Relaxed structures from a DFT study of CH2CHCHO adsorbed on Ru(0001)

They can include metastable forms and reference structures, such as a clean host or a free molecule. Learned potentials proposed many of the starting structures, and made any amorphous part.

A slab (C3H4ORu64), relaxed in rev-vdW-DF2 with the first 32 atoms held:
72
Lattice="10.8425 0 0 -5.4212 9.3898 0 0 0 22.5" pbc="T T F"
Ru 0 1.565 6
Ru 2.711 1.565 6
Ru 5.421 1.565 6
Ru 8.132 1.565 6
Ru -1.355 3.912 6
Ru 1.355 3.912 6
Ru 4.066 3.912 6
Ru 6.777 3.912 6
Ru -2.711 6.26 6
Ru 0 6.26 6
Ru 2.711 6.26 6
Ru 5.421 6.26 6
Ru -4.066 8.607 6
Ru -1.355 8.607 6
Ru 1.355 8.607 6
Ru 4.066 8.607 6
Ru 1.355 0.783 8.138
Ru 4.066 0.783 8.138
Ru 6.777 0.783 8.138
Ru 9.487 0.783 8.138
Ru 0 3.13 8.138
Ru 2.711 3.13 8.138
Ru 5.421 3.13 8.138
Ru 8.132 3.13 8.138
Ru -1.355 5.477 8.138
Ru 1.355 5.477 8.138
Ru 4.066 5.477 8.138
Ru 6.777 5.477 8.138
Ru -2.711 7.825 8.138
Ru 0 7.825 8.138
Ru 2.711 7.825 8.138
Ru 5.421 7.825 8.138
Ru 0.011 1.555 10.237
Ru 2.711 1.559 10.268
Ru 5.431 1.564 10.267
Ru 8.135 1.561 10.28
Ru -1.341 3.912 10.256
Ru 1.358 3.91 10.268
Ru 4.073 3.906 10.275
Ru 6.777 3.91 10.268
Ru -2.698 6.26 10.269
Ru 0.004 6.261 10.266
Ru 2.715 6.259 10.278
Ru 5.429 6.257 10.276
Ru -4.057 8.608 10.276
Ru -1.346 8.604 10.262
Ru 1.359 8.605 10.27
Ru 4.067 8.599 10.268
Ru 1.376 0.767 12.348
Ru 4.07 0.785 12.327
Ru 6.765 0.773 12.328
Ru 2.743 3.141 12.323
Ru 5.419 3.125 12.329
Ru 1.389 5.492 12.321
Ru 4.061 5.472 12.332
Ru 6.75 5.495 12.32
Ru 0.009 7.842 12.326
Ru 2.712 7.825 12.326
Ru 5.424 7.794 12.323
Ru -2.717 7.852 12.319
Ru 9.478 0.742 12.355
Ru 0.021 3.114 12.411
Ru 8.089 3.121 12.358
Ru -1.371 5.499 12.368
C -0.142 1.678 14.158
C -1.379 3.856 14.209
H 9.739 1.09 14.339
H 8.447 3.263 14.266
O -1.444 5.147 14.418
C -0.205 3.081 14.533
H 0.705 1.115 14.598
H 0.581 3.551 15.129

A slab (C3H4ORu64), relaxed in rev-vdW-DF2 with the first 32 atoms held:
72
Lattice="10.8425 0 0 -5.4212 9.3898 0 0 0 22.5" pbc="T T F"
Ru 0 1.565 6
Ru 2.711 1.565 6
Ru 5.421 1.565 6
Ru 8.132 1.565 6
Ru -1.355 3.912 6
Ru 1.355 3.912 6
Ru 4.066 3.912 6
Ru 6.777 3.912 6
Ru -2.711 6.26 6
Ru 0 6.26 6
Ru 2.711 6.26 6
Ru 5.421 6.26 6
Ru -4.066 8.607 6
Ru -1.355 8.607 6
Ru 1.355 8.607 6
Ru 4.066 8.607 6
Ru 1.355 0.783 8.138
Ru 4.066 0.783 8.138
Ru 6.777 0.783 8.138
Ru 9.487 0.783 8.138
Ru 0 3.13 8.138
Ru 2.711 3.13 8.138
Ru 5.421 3.13 8.138
Ru 8.132 3.13 8.138
Ru -1.355 5.477 8.138
Ru 1.355 5.477 8.138
Ru 4.066 5.477 8.138
Ru 6.777 5.477 8.138
Ru -2.711 7.825 8.138
Ru 0 7.825 8.138
Ru 2.711 7.825 8.138
Ru 5.421 7.825 8.138
Ru 0.007 1.565 10.272
Ru 2.715 1.559 10.279
Ru 5.433 1.563 10.276
Ru 8.139 1.561 10.265
Ru -1.347 3.909 10.26
Ru 1.365 3.91 10.262
Ru 4.069 3.907 10.268
Ru 6.779 3.915 10.263
Ru -2.704 6.256 10.275
Ru 0.007 6.255 10.272
Ru 2.711 6.263 10.261
Ru 5.428 6.261 10.266
Ru -4.058 8.606 10.271
Ru -1.345 8.605 10.278
Ru 1.358 8.608 10.267
Ru 4.072 8.607 10.272
Ru 1.354 0.778 12.328
Ru 4.077 0.786 12.335
Ru 6.782 0.786 12.329
Ru 9.491 0.826 12.329
Ru -0.012 3.11 12.321
Ru 2.723 3.082 12.339
Ru 5.447 3.109 12.325
Ru 8.134 3.132 12.329
Ru -1.38 5.475 12.324
Ru 6.813 5.461 12.321
Ru -2.696 7.819 12.328
Ru -0.02 7.842 12.324
Ru 1.336 5.477 12.355
Ru 4.088 5.467 12.382
Ru 5.426 7.846 12.36
Ru 2.736 7.872 12.352
C 4.008 7.037 14.169
O 1.547 5.497 14.395
H 3.066 7.611 14.413
C 2.714 4.907 14.473
C 3.954 5.624 14.525
H 4.88 7.587 14.582
H 2.728 3.832 14.76
H 4.805 5.145 15.015

A slab (C3H4ORu64), relaxed in rev-vdW-DF2 with the first 32 atoms held:
72
Lattice="10.8425 0 0 -5.4212 9.3898 0 0 0 22.5" pbc="T T F"
Ru 0 1.565 6
Ru 2.711 1.565 6
Ru 5.421 1.565 6
Ru 8.132 1.565 6
Ru -1.355 3.912 6
Ru 1.355 3.912 6
Ru 4.066 3.912 6
Ru 6.777 3.912 6
Ru -2.711 6.26 6
Ru 0 6.26 6
Ru 2.711 6.26 6
Ru 5.421 6.26 6
Ru -4.066 8.607 6
Ru -1.355 8.607 6
Ru 1.355 8.607 6
Ru 4.066 8.607 6
Ru 1.355 0.783 8.138
Ru 4.066 0.783 8.138
Ru 6.777 0.783 8.138
Ru 9.487 0.783 8.138
Ru 0 3.13 8.138
Ru 2.711 3.13 8.138
Ru 5.421 3.13 8.138
Ru 8.132 3.13 8.138
Ru -1.355 5.477 8.138
Ru 1.355 5.477 8.138
Ru 4.066 5.477 8.138
Ru 6.777 5.477 8.138
Ru -2.711 7.825 8.138
Ru 0 7.825 8.138
Ru 2.711 7.825 8.138
Ru 5.421 7.825 8.138
Ru -1.339 8.602 10.242
Ru 0.002 1.564 10.263
Ru 2.715 1.559 10.274
Ru 5.43 1.565 10.268
Ru 8.137 1.555 10.274
Ru -1.349 3.909 10.275
Ru 1.362 3.905 10.267
Ru 4.067 3.904 10.268
Ru 6.778 3.91 10.272
Ru -2.707 6.263 10.267
Ru 0.007 6.258 10.271
Ru 2.716 6.252 10.264
Ru 5.426 6.256 10.267
Ru -4.064 8.597 10.263
Ru 1.359 8.599 10.275
Ru 4.072 8.599 10.275
Ru 4.095 0.81 12.347
Ru 6.808 0.793 12.327
Ru 9.462 0.781 12.322
Ru 2.722 3.147 12.325
Ru 5.421 3.128 12.325
Ru 8.13 3.129 12.326
Ru -0.004 3.154 12.323
Ru -1.354 5.433 12.322
Ru 6.775 5.44 12.322
Ru 1.356 5.47 12.33
Ru 4.064 5.474 12.331
Ru 2.708 7.82 12.328
Ru 5.383 7.788 12.34
Ru 1.334 0.793 12.356
Ru -2.717 7.801 12.409
Ru 0.026 7.809 12.362
C -1.388 8.621 14.131
H 4.062 0.339 14.369
O 1.473 0.569 14.388
C -2.614 7.954 14.546
H -0.451 8.148 14.512
C -3.865 8.652 14.467
H 6.057 8.092 14.751
H -2.581 6.982 15.042

A slab (C3H4ORu64), relaxed in rev-vdW-DF2 with the first 32 atoms held:
72
Lattice="10.8425 0 0 -5.4212 9.3898 0 0 0 22.5" pbc="T T F"
Ru 0 1.565 6
Ru 2.711 1.565 6
Ru 5.421 1.565 6
Ru 8.132 1.565 6
Ru -1.355 3.912 6
Ru 1.355 3.912 6
Ru 4.066 3.912 6
Ru 6.777 3.912 6
Ru -2.711 6.26 6
Ru 0 6.26 6
Ru 2.711 6.26 6
Ru 5.421 6.26 6
Ru -4.066 8.607 6
Ru -1.355 8.607 6
Ru 1.355 8.607 6
Ru 4.066 8.607 6
Ru 1.355 0.783 8.138
Ru 4.066 0.783 8.138
Ru 6.777 0.783 8.138
Ru 9.487 0.783 8.138
Ru 0 3.13 8.138
Ru 2.711 3.13 8.138
Ru 5.421 3.13 8.138
Ru 8.132 3.13 8.138
Ru -1.355 5.477 8.138
Ru 1.355 5.477 8.138
Ru 4.066 5.477 8.138
Ru 6.777 5.477 8.138
Ru -2.711 7.825 8.138
Ru 0 7.825 8.138
Ru 2.711 7.825 8.138
Ru 5.421 7.825 8.138
Ru 0.013 1.562 10.26
Ru 2.718 1.558 10.285
Ru 5.424 1.56 10.274
Ru 8.136 1.562 10.269
Ru -1.35 3.9 10.267
Ru 1.358 3.911 10.268
Ru 4.074 3.914 10.28
Ru 6.787 3.91 10.274
Ru 2.719 6.249 10.269
Ru -2.705 6.256 10.265
Ru 0.008 6.262 10.27
Ru 5.428 6.253 10.274
Ru -4.061 8.602 10.269
Ru -1.346 8.605 10.264
Ru 1.368 8.604 10.266
Ru 4.073 8.596 10.258
Ru 1.381 0.776 12.347
Ru 4.047 0.779 12.325
Ru 2.718 3.14 12.331
Ru 5.417 3.145 12.327
Ru 0.014 3.166 12.321
Ru 8.142 3.17 12.328
Ru -1.355 5.474 12.328
Ru 1.354 5.471 12.326
Ru 4.066 5.462 12.331
Ru 6.782 5.477 12.328
Ru -2.68 7.812 12.325
Ru -0.021 7.803 12.321
Ru 2.701 7.776 12.35
Ru 6.755 0.789 12.37
Ru 9.522 0.794 12.398
Ru 5.459 7.811 12.358
C 5.245 9.339 14.186
C 2.732 9.384 14.238
H 2.729 8.217 14.277
O 7.008 0.589 14.437
H 5.253 8.221 14.38
C 9.419 0.62 14.524
H 0.729 0.401 14.634
H 9.414 1.553 15.092

A slab (C3H4ORu64), relaxed in rev-vdW-DF2 with the first 32 atoms held:
72
Lattice="10.8425 0 0 -5.4212 9.3898 0 0 0 22.5" pbc="T T F"
Ru 0 1.565 6
Ru 2.711 1.565 6
Ru 5.421 1.565 6
Ru 8.132 1.565 6
Ru -1.355 3.912 6
Ru 1.355 3.912 6
Ru 4.066 3.912 6
Ru 6.777 3.912 6
Ru -2.711 6.26 6
Ru 0 6.26 6
Ru 2.711 6.26 6
Ru 5.421 6.26 6
Ru -4.066 8.607 6
Ru -1.355 8.607 6
Ru 1.355 8.607 6
Ru 4.066 8.607 6
Ru 1.355 0.783 8.138
Ru 4.066 0.783 8.138
Ru 6.777 0.783 8.138
Ru 9.487 0.783 8.138
Ru 0 3.13 8.138
Ru 2.711 3.13 8.138
Ru 5.421 3.13 8.138
Ru 8.132 3.13 8.138
Ru -1.355 5.477 8.138
Ru 1.355 5.477 8.138
Ru 4.066 5.477 8.138
Ru 6.777 5.477 8.138
Ru -2.711 7.825 8.138
Ru 0 7.825 8.138
Ru 2.711 7.825 8.138
Ru 5.421 7.825 8.138
Ru 1.359 3.919 10.24
Ru 0.01 1.56 10.275
Ru 2.723 1.562 10.264
Ru 5.429 1.558 10.268
Ru 8.145 1.557 10.268
Ru -1.356 3.909 10.269
Ru 4.066 3.904 10.27
Ru 6.785 3.903 10.273
Ru -2.697 6.257 10.274
Ru 0.011 6.256 10.275
Ru 2.715 6.255 10.268
Ru 5.427 6.255 10.275
Ru -4.06 8.597 10.263
Ru -1.345 8.604 10.275
Ru 1.366 8.603 10.265
Ru 4.076 8.603 10.268
Ru 4.114 0.76 12.339
Ru 6.783 0.778 12.33
Ru 9.469 0.774 12.325
Ru -0.03 3.137 12.344
Ru 5.457 3.143 12.32
Ru 8.137 3.124 12.325
Ru -1.375 5.491 12.327
Ru 4.106 5.495 12.325
Ru 6.781 5.468 12.326
Ru -2.696 7.796 12.321
Ru 0.01 7.821 12.327
Ru 2.716 7.826 12.331
Ru 5.41 7.802 12.324
Ru 1.361 0.749 12.356
Ru 2.735 3.133 12.414
Ru 1.361 5.501 12.361
C 1.364 3.859 14.138
O 1.482 0.977 14.389
H 0.39 3.329 14.37
C 2.575 1.7 14.461
C 2.557 3.132 14.55
H 1.304 4.906 14.518
H 3.522 1.177 14.732
H 3.38 3.644 15.051
